Relaxed crystal structures

K2Ca2OTe2 (I4/mmm), relaxed in r2SCAN+rVV10:
{"group": "I4/mmm", "cell": {"a": 4.782, "c": 17.446}, "sites": [["Ca", "4c", 0, 0.5, 0], ["K", "4e", 0, 0, 0.1713], ["Te", "4e", 0, 0, 0.3757], ["O", "2a", 0, 0, 0]]}

K2Ba2OTe2 (I4/mmm), relaxed in r2SCAN+rVV10:
{"group": "I4/mmm", "cell": {"a": 5.202, "c": 17.272}, "sites": [["K", "4c", 0, 0.5, 0], ["Ba", "4e", 0, 0, 0.1477], ["Te", "4e", 0, 0, 0.3551], ["O", "2a", 0, 0, 0]]}

Na2Sr2OTe2 (I4/mmm), relaxed in r2SCAN+rVV10:
{"group": "I4/mmm", "cell": {"a": 4.759, "c": 16.302}, "sites": [["Na", "4c", 0, 0.5, 0], ["Sr", "4e", 0, 0, 0.1475], ["Te", "4e", 0, 0, 0.3572], ["O", "2a", 0, 0, 0]]}

K2Ba2OTe2 (I4/mmm), relaxed in r2SCAN+rVV10:
{"group": "I4/mmm", "cell": {"a": 5.279, "c": 17.865}, "sites": [["Ba", "4c", 0, 0.5, 0], ["K", "4e", 0, 0, 0.1723], ["Te", "4e", 0, 0, 0.367], ["O", "2a", 0, 0, 0]]}

Na2Ba2OTe2 (Pccm), relaxed in r2SCAN+rVV10:
{"group": "Pccm", "cell": {"a": 9.658, "b": 6.915, "c": 6.726}, "sites": [["O", "2e", 0, 0, 0.25], ["Ba", "4q", 0.1341, 0.1899, 0], ["Te", "4q", 0.2987, 0.736, 0], ["Na", "2f", 0.5, 0, 0.25], ["Na", "2h", 0.5, 0.5, 0.25]]}

Na2Ba2OTe2 (P4/nmm), relaxed in r2SCAN+rVV10:
{"group": "P4/nmm", "origin": 2, "cell": {"a": 4.988, "c": 17.614}, "sites": [["Ba", "2a", 0.75, 0.25, 0], ["Na", "2b", 0.75, 0.25, 0.5], ["O", "2c", 0.25, 0.25, 0.0515], ["Ba", "2c", 0.25, 0.25, 0.1905], ["Te", "2c", 0.25, 0.25, 0.3949], ["Na", "2c", 0.25, 0.25, 0.6559], ["Te", "2c", 0.25, 0.25, 0.8314]]}
